Relaxed structures: amorphous Zn67In24Sn9 oxide

A learned potential made each cell by melting and quenching, and DFT then relaxed it at 0 K.

A cell of the glass, with its volume free (In10O52Sn4Zn29), relaxed in r2SCAN+rVV10:
95
Lattice="10.6649 0 0 0 10.6649 0 0 0 10.6649" pbc="T T T"
O 2.18 2.961 0.135
O 2.743 6.625 0.142
In 8.049 5.593 0.287
Sn 7.414 10.652 0.283
O 10.306 5.281 0.396
Zn 4.421 5.763 0.375
Zn 6.114 3.144 0.532
O 9.305 9.862 0.487
Zn 0.363 3.55 0.583
O 4.954 1.817 1.186
Zn 1.122 6.4 1.167
O 8.111 1.508 1.383
O 0.501 8.213 1.354
Zn 6.27 7.818 1.623
O 3.911 9.098 1.594
Zn 2.021 9.36 1.598
Sn 10.089 0.816 1.741
Zn 3.378 2.834 1.728
Zn 4.914 0.094 1.859
O 7.281 4.361 1.879
O 6.667 9.69 1.909
O 4.199 4.575 1.96
O 8.237 7.062 2.044
Zn 9.399 8.588 2.061
O 1.347 0.393 2.286
O 10.362 2.779 2.449
Zn 8.336 3.004 2.735
O 1.437 5.515 2.887
O 5.047 6.92 2.892
Zn 5.724 4.849 3.024
Zn 3.314 5.926 3.143
O 9.498 10.239 3.247
Zn 4.551 8.648 3.539
O 2.515 2.702 3.573
Sn 0.817 3.848 3.771
O 4.283 10.602 3.78
Zn 2.381 0.734 3.946
In 8.447 6.106 3.864
O 7.841 1.947 4.288
O 9.573 4.435 4.358
O 5.289 2.848 4.604
O 6.669 5.303 4.617
In 5.78 0.891 4.838
Sn 9.08 0.42 4.992
O 3.628 5.525 5.06
Zn 3.61 3.594 5.222
Zn 7.026 3.488 5.279
O 8.326 7.47 5.387
O 5.098 8.272 5.437
O 10.339 1.775 5.746
O 1.408 4.044 5.679
Zn 5.264 6.306 5.662
O 7.324 10.516 5.71
O 2.391 0.23 5.859
Zn 6.94 8.664 5.927
O 2.012 7.811 6.143
Zn 2.047 5.869 6.245
O 9.959 9.74 6.273
In 10.067 3.769 6.507
In 3.537 9.155 6.562
Zn 0.189 8.037 6.742
O 4.947 0.204 6.835
O 10.236 6 6.797
Zn 0.76 0.53 6.906
O 7.87 4.013 6.922
Zn 3.586 1.521 6.98
In 8.155 6.313 7.147
O 4.369 3.339 7.22
O 6.047 6.144 7.496
O 7.372 8.762 7.9
O 2.127 1.96 8.095
Zn 8.995 9.936 8.08
Zn 6.297 10.539 8.123
In 6.12 4.137 8.23
O 2.062 5.432 8.21
O 4.084 8.314 8.491
O 10.304 3.586 8.562
O 0.067 10.588 8.641
O 0.606 7.727 8.745
In 2.974 3.74 8.914
In 10.638 5.691 8.936
Zn 6.01 7.647 8.894
O 7.874 0.768 9.033
Zn 2.53 7.222 8.971
O 8.629 6.409 9.157
Zn 8.923 2.454 9.344
In 1.457 1.111 9.818
O 7.451 3.683 9.864
O 4.79 4.186 9.862
O 5.781 10.02 9.949
Zn 0.276 9.059 10.063
Zn 4.002 9.252 10.264
O 2.174 9.936 10.306
O 10.353 1.801 10.662
O 6.129 6.756 10.658

A cell of the glass, with its volume free (In12O57Sn4Zn31), relaxed in r2SCAN+rVV10:
104
Lattice="10.8417 0 0 0 10.8417 0 0 0 10.8417" pbc="T T T"
O 4.187 8.965 0.433
O 10.448 6.616 0.51
In 0.299 8.637 0.454
Zn 8.549 6.492 0.648
O 8.747 4.379 0.705
In 7.473 2.673 0.797
O 6.042 1.039 0.878
O 2.892 3.013 1.125
O 4.8 6.344 1.213
Zn 4.533 2.101 1.32
O 5.77 3.794 1.385
Zn 2.805 6.409 1.43
Zn 1.871 1.327 1.49
Zn 10.591 4.637 1.526
Zn 5.826 8.142 1.538
O 9.572 9.664 1.528
O 1.695 8.122 1.934
O 7.619 7.256 2.108
Zn 9.527 0.712 2.201
O 3.519 0.579 2.258
O 1.465 5.297 2.498
In 3.214 9.441 2.462
O 8.042 1.809 2.625
Zn 5.759 5.338 2.643
O 0.362 1.545 2.68
Zn 2.938 4.007 2.759
O 6.639 9.726 2.803
Zn 6.299 0.753 2.949
Sn 8.497 8.863 3.183
O 4.463 8.049 3.322
O 9.765 4.206 3.384
Zn 0.866 6.967 3.406
Zn 8.733 5.941 3.53
O 4.221 5.016 3.807
O 9.898 7.436 3.768
Zn 0.325 0.031 4.115
O 7.088 5.089 4.067
O 9.325 10.48 4.109
O 2.699 2.68 4.247
In 0.571 3.128 4.164
In 7.813 3.119 4.199
O 5.903 2.16 4.258
O 2.024 9.992 4.29
Zn 5.785 8.856 4.509
Zn 3.746 6.715 4.615
O 7.503 8.066 4.789
O 1.885 7.191 5.058
In 4.521 3.476 5.24
In 3.015 0.658 5.375
O 0.736 1.433 5.504
O 4.778 10.065 5.697
Zn 6.598 5.856 5.849
Zn 1.362 8.927 5.856
O 8.88 2.996 5.956
O 0.566 4.27 5.98
O 5.019 7.011 6.139
Zn 8.865 7.905 6.103
Zn 9.985 1.476 6.444
O 3.082 4.7 6.535
Zn 1.67 6.004 6.619
O 8.392 6.052 6.643
O 3.802 2.029 6.708
O 10.479 8.766 6.736
O 5.812 4.164 6.811
Zn 3.93 8.624 6.81
Sn 9.717 4.635 6.937
Zn 2.042 3.126 6.967
O 2.264 10.345 7.125
Zn 6.084 10.297 7.097
O 7.589 9.031 7.468
Zn 4.447 5.507 7.58
O 2.528 7.55 7.73
O 0.128 5.999 8.024
Zn 9.315 9.821 7.988
O 9.582 0.842 8.138
In 5.105 2.527 8.309
Zn 0.518 8.012 8.345
O 6.364 0.818 8.386
O 1.483 2.199 8.554
O 9.421 3.518 8.572
O 4.808 9.184 8.574
Zn 7.971 1.808 8.752
In 6.683 7.873 8.922
Sn 2.139 0.269 8.991
O 4.952 6.619 9.1
O 4.036 4.041 9.276
O 3.85 1.045 9.644
O 6.774 3.282 9.601
Zn 8.307 4.611 9.614
Sn 3.421 7.897 9.616
O 9.853 8.885 9.616
O 1.767 9.145 9.702
In 10.581 2.136 9.835
Zn 0.566 5.681 9.893
O 7.363 6.204 9.958
Zn 2.442 3.522 10.142
In 5.347 10.552 10.266
O 2.345 6.387 10.389
In 5.445 5.038 10.506
O 6.913 9.156 10.585
O 1.002 0.632 10.686
O 8.829 1.258 10.688
O 0.593 3.878 10.672
Zn 8.579 10.095 10.691

A cell of the glass, with its volume free (In10O53Sn4Zn30), relaxed in r2SCAN+rVV10:
97
Lattice="10.7171 0 0 0 10.7171 0 0 0 10.7171" pbc="T T T"
O 10.691 1.377 0.056
O 0.524 8.708 0.107
O 3.054 2.486 0.227
Zn 6.922 3.431 0.374
O 0.546 4.662 0.396
In 10.569 6.593 0.359
O 5.982 8.208 0.489
Zn 2.476 4.44 0.568
In 5.719 6.03 0.617
Zn 10.206 10.243 0.66
Zn 2.375 8.638 0.842
Zn 7.901 8.591 0.866
Zn 10.035 3.253 0.951
In 4.496 1.158 1.069
Zn 7.794 0.811 1.212
Zn 1.547 1.716 1.185
O 8.805 6.961 1.232
O 3.877 9.833 1.214
O 8.3 2.768 1.616
O 5.907 4.283 1.881
O 6.137 0.224 2.218
O 9.243 10.652 2.311
O 2.767 4.71 2.44
Sn 5.364 8.974 2.401
O 0.382 2.738 2.497
O 4.976 6.906 2.543
O 1.697 7.819 2.501
O 1.653 0.548 2.777
Zn 3.112 6.536 2.869
O 7.249 8.557 2.934
Zn 4.397 3.824 3.027
Zn 7.432 3.805 3.088
O 4.284 1.876 3.214
Zn 8.629 7.013 3.166
Zn 10.45 1.123 3.252
Zn 2.231 9.596 3.332
Zn 1.069 4.279 3.373
O 10.383 5.572 3.572
Zn 6 1.151 3.972
O 7.632 5.526 4.042
O 4.062 9.261 3.956
Zn 8.48 9.771 3.967
Zn 2.571 1.705 4.164
Zn 5.815 6.243 4.256
In 0.626 7.243 4.458
O 9.48 8.179 4.528
O 7.118 2.675 4.71
O 4.883 4.568 4.774
O 2.769 6.569 4.819
O 9.701 0.528 4.934
O 1.995 3.493 4.927
O 1.558 9.016 5.191
O 7.081 0.098 5.307
In 9.214 5.044 5.351
O 5.521 7.721 5.649
Zn 3.191 4.821 5.694
Sn 3.465 8.285 5.713
O 1.852 0.942 5.847
O 9.787 3.173 6.003
Sn 8.392 1.682 6.06
Zn 5.669 3.472 6.207
O 0.042 6.166 6.235
In 0.172 10.195 6.305
Zn 0.944 2.734 6.365
Zn 6.071 9.584 6.387
O 4.122 9.903 6.749
Zn 6.429 6.683 7.011
O 8.153 5.806 7.103
O 4.404 2.236 7.442
O 2.594 7.443 7.369
Sn 3.009 0.702 7.545
O 7.195 2.641 7.492
O 5.499 4.979 7.48
Zn 9.502 7.068 7.545
O 9.475 0.818 7.624
Zn 1.202 5.675 7.621
O 2.778 4.704 7.653
O 9.925 8.881 7.719
O 1.686 2.286 8.178
O 6.641 10.104 8.21
O 1.388 10.368 8.185
Zn 7.211 4.526 8.358
In 5.96 1.323 8.609
In 3.98 6.232 8.558
O 5.633 7.469 8.575
Zn 8.565 10.008 8.606
In 1.301 8.418 8.82
Zn 0.205 1.268 8.911
Zn 3.243 3.275 8.959
O 0.179 6.596 8.994
O 4.125 0.309 9.318
In 4.945 9.117 9.565
O 3.131 7.939 9.916
O 7.211 5.047 10.168
O 4.033 5.084 10.306
O 8.388 10.112 10.528
O 6.229 1.71 10.624

A cell of the glass, with its volume free (In12O57Sn4Zn31), relaxed in r2SCAN+rVV10:
104
Lattice="10.9368 0 0 0 10.9368 0 0 0 10.9368" pbc="T T T"
O 4.544 0.193 0.04
Zn 10.52 5.477 0.142
Sn 6.227 4.29 0.286
In 0.838 8.23 0.354
O 10.934 10.234 0.45
O 4.824 2.832 0.62
Sn 2.962 4.579 0.625
O 2.561 9.271 0.572
In 0.185 2.366 0.748
O 2.05 6.371 0.787
O 10.231 7.139 1.227
Zn 5.275 7.213 1.169
Zn 8.409 7.958 1.224
O 9.242 1.181 1.258
O 4.802 5.318 1.35
O 10.84 4.222 1.538
O 7.621 3.932 1.659
In 5.081 1.073 1.845
O 7.028 6.941 2.115
Sn 10.475 10.704 2.332
Zn 2.871 9.43 2.454
O 0.81 1.417 2.627
O 9.146 9.164 2.634
O 2.739 4.42 2.669
Zn 2.585 6.616 2.687
In 7.903 2.007 2.755
O 4.059 7.838 2.785
O 6.674 0.213 3.036
O 3.759 0.076 3.15
Zn 4.637 4.32 3.138
O 0.953 9.394 3.113
O 5.637 2.647 3.238
Zn 0.717 4.661 3.206
Zn 10.385 7.532 3.209
In 7.838 5.235 3.37
Zn 5.761 7.331 3.665
Zn 2.396 1.301 3.847
O 1.056 6.557 3.836
O 9.355 0.623 3.879
O 8.51 3.368 4.237
O 5.775 5.457 4.291
O 9.027 6.608 4.313
In 8.111 9.841 4.319
Zn 5.176 10.352 4.381
O 6.326 8.795 4.657
In 10.66 1.942 4.813
O 0.604 3.735 4.842
Zn 5.291 2.366 5.07
Zn 0.77 9.629 5.083
O 3.387 2.402 5.201
O 1.32 0.561 5.409
O 9.832 9.181 5.561
Zn 1.561 6.74 5.715
Zn 2.191 3.84 5.876
Zn 4.82 5.857 5.959
Zn 8.231 2.972 6.109
Zn 9.52 7.251 6.083
O 4.473 10.719 6.146
O 2.956 5.511 6.309
O 1.858 8.649 6.354
O 7.435 10.316 6.406
O 6.432 2.341 6.548
O 9.615 1.617 6.581
Zn 6.69 8.495 6.694
In 2.904 1.018 6.89
O 5.028 7.568 6.943
Zn 3.71 8.968 6.927
Zn 9.248 10.606 6.923
O 0.099 6.388 6.981
O 1.628 2.627 7.517
O 5.704 5.142 7.548
In 6.117 0.517 7.63
O 8.797 3.991 7.646
O 8.116 7.405 7.552
Zn 0.031 1.668 8.036
Zn 5.412 3.377 8.083
Zn 10.378 4.945 8.122
Zn 1.03 9.434 8.057
O 4.378 1.818 8.319
O 10.511 10.669 8.347
In 7.562 5.492 8.494
Zn 1.434 6.726 8.541
O 2.582 10.555 8.524
O 5.36 9.776 8.582
Zn 2.194 3.749 8.92
In 4.674 6.558 8.931
O 3.026 7.836 8.858
O 7.729 0.68 9.06
Zn 8.437 2.531 9.053
Zn 9.307 7.769 9.144
O 0.256 8.127 9.299
O 0.885 5.061 9.415
O 6.838 3.458 9.526
O 3.751 4.725 9.662
O 9.259 5.875 9.665
O 10.212 2.112 9.797
Zn 6.645 9.282 9.871
Sn 3.72 9.58 9.928
In 9.382 0.004 10.185
Zn 3.835 1.811 10.172
O 6.363 6.033 10.173
O 8.371 8.989 10.452
O 5.127 8.261 10.585
O 2.152 2.803 10.841

A cell of the glass, with its volume free (In10O53Sn4Zn30), relaxed in r2SCAN+rVV10:
97
Lattice="10.7383 0 0 0 10.7383 0 0 0 10.7383" pbc="T T T"
O 2.834 8.777 0.046
O 6.314 9.202 0.009
Zn 8.591 5.155 0.214
O 9.411 0.247 0.319
O 4.953 6.186 0.422
Zn 4.346 9.885 0.376
Zn 9.962 2.149 0.486
In 1.206 4.319 0.699
Zn 7.225 2.417 0.85
O 5.627 3.602 0.907
Zn 3.251 7.081 0.86
Zn 1.083 8.685 0.856
Zn 4.134 2.325 1.286
O 8.838 3.513 1.324
O 0.964 2.266 1.402
O 7.449 6.126 1.49
Zn 6.425 10.045 1.866
O 7.383 0.973 2.183
Sn 5.685 5.135 2.214
O 0.089 9.022 2.34
In 9.251 10.436 2.258
O 4.603 9.647 2.384
O 2.917 7.302 2.693
O 1.061 4.686 2.778
O 7.78 9.066 2.849
O 4.568 1.791 3.092
O 3.89 4.631 3.102
Zn 7.788 7.197 3.137
Zn 8.832 4.288 3.154
In 0.861 2.475 3.405
O 6.84 3.935 3.494
O 5.809 6.764 3.462
Zn 6.454 1.963 3.607
Zn 3.601 0.284 3.701
O 10.363 0.603 3.826
Sn 2.317 5.8 3.918
Sn 4.393 8.2 3.861
O 8.522 5.874 4.35
In 0.591 9.282 4.286
Zn 3.801 3.141 4.446
O 9.96 3.337 4.441
O 2.824 9.478 4.501
O 2.354 1.663 4.66
O 0.945 7.135 4.794
Zn 7.491 9.563 4.806
O 7.343 0.9 5.089
O 9.262 8.807 5.142
O 5.633 9.254 5.066
Zn 6.657 4.945 5.165
O 3.622 6.874 5.279
In 9.231 1.587 5.351
O 2.228 4.423 5.448
O 5.343 3.295 5.703
In 9.868 6.641 5.709
Zn 0.439 3.737 6.073
Zn 2.383 8.345 6.234
O 0.858 9.794 6.313
Zn 6.486 1.937 6.616
In 1.824 0.878 6.688
O 0.011 1.964 6.673
O 6.484 5.897 6.804
Zn 4.745 6.777 6.958
Zn 9.659 9.373 6.966
Zn 5.401 9.692 6.96
O 0.053 5.262 7.119
Zn 2.02 5.669 7.07
O 8.048 3.052 7.186
Zn 4.136 3.577 7.164
O 4.005 8.519 7.503
O 9.427 7.514 7.577
O 2.86 2.316 7.72
O 5.745 0.647 7.798
O 7.02 8.956 7.808
Zn 7.547 7.173 7.913
O 1.638 7.418 7.853
O 3.713 5.372 7.959
O 9.17 0.102 8.092
Zn 7.065 4.436 8.183
Zn 9.424 2.25 8.276
O 1.919 10.68 8.74
O 5.378 3.644 8.851
Zn 2.615 8.805 8.856
In 0.044 6.691 8.973
In 7.363 10.433 9.212
Zn 5.367 1.768 9.352
Zn 2.393 1.731 9.549
O 0.141 2.062 9.511
O 7.489 5.927 9.46
In 10.723 10.56 9.503
O 7.302 1.673 9.838
Sn 4.078 4.803 9.898
O 0.011 8.521 10.03
O 10.394 5.256 10.386
O 2.356 5.826 10.452
O 4.146 0.957 10.607
O 2.975 3.296 10.674
Zn 6.627 7.263 10.732

A cell of the glass, with its volume free (In10O52Sn4Zn29), relaxed in r2SCAN+rVV10:
95
Lattice="10.5948 0 0 0 10.5948 0 0 0 10.5948" pbc="T T T"
Zn 6.63 7.033 0.069
O 2.602 4.835 0.23
O 6.931 8.958 0.21
Zn 8.815 9.278 0.343
Zn 9.59 5.804 0.44
O 0.966 2.031 0.552
Zn 6.895 1.975 0.705
O 7.572 5.513 0.656
O 1.851 9.571 0.676
Zn 3.766 3.579 1.132
Zn 3.361 8.271 1.065
O 5.669 3.566 1.18
O 9.847 7.695 1.187
O 3.288 1.688 1.468
O 0.129 4.694 1.538
O 9.715 10.408 1.68
In 9.993 1.881 1.813
O 6.428 0.646 1.937
Zn 6.386 9.293 2.043
Zn 1.827 5.586 2.063
O 8.149 2.721 2.211
Zn 4.511 0.512 2.308
Sn 0.59 9.103 2.293
O 2.044 7.544 2.42
O 4.441 9.181 2.366
In 6.957 4.598 2.556
Zn 8.887 7.194 2.827
O 2.996 4.075 2.911
O 7.356 8.263 3.312
Zn 10.357 4.457 3.408
O 5.338 5.789 3.372
O 1.652 10.469 3.428
Zn 6.927 1.654 3.533
In 2.304 2.031 3.576
O 0.186 2.502 3.708
O 8.607 5.43 3.667
Zn 3.238 8.539 3.814
O 10.047 8.478 3.908
O 4.245 1.363 4.04
O 6.213 3.386 4.304
Zn 5.909 7.396 4.336
Sn 4.339 4.314 4.406
O 0.938 5.577 4.449
Zn 8.351 9.329 4.673
O 6.993 0.242 4.84
O 4.72 8.694 5.112
Zn 0.43 7.281 5.154
O 1.965 8.328 5.388
Zn 1.46 10.201 5.36
Zn 9.989 2.311 5.534
O 2.815 3.27 5.455
In 4.973 0.222 5.64
In 8.667 5.584 5.783
O 7.09 7.006 5.888
Zn 1.387 4.504 5.999
Zn 6.579 3.078 6.222
O 4.593 5.201 6.175
O 0.656 1.064 6.325
O 10.045 4.091 6.381
O 3.156 10.458 6.524
O 8.289 2.101 6.565
Zn 3.395 8.464 6.629
O 9.017 9.67 6.55
Zn 7.583 0.346 6.77
O 9.91 6.948 6.802
O 5.046 2.24 7.01
O 7.34 4.651 7.213
Sn 5.923 6.211 7.352
Zn 2.355 1.29 7.459
Zn 3.763 3.713 7.46
O 6.043 10.334 7.675
Zn 8.608 8.145 7.764
O 2.037 4.791 7.905
O 4.398 7.539 7.892
In 10.179 0.31 8.009
Zn 0.432 6.097 8.111
In 8.759 3.442 8.253
Zn 5.441 1.403 8.72
O 7.031 7.345 8.659
O 5.039 4.972 8.794
O 1.522 10.538 8.826
O 10.155 2.152 8.922
O 2.784 2.382 9.01
O 1.569 7.192 9.184
In 5.427 9.014 9.185
O 9.614 9.222 9.175
O 9.971 4.921 9.321
In 3.328 6.151 9.321
O 7.019 2.538 9.46
Zn 0.923 8.843 9.627
In 1.094 3.626 9.747
O 4.389 0.161 9.879
Zn 6.285 4.31 10.076
Sn 2.486 0.809 10.416
O 4.624 7.412 10.531
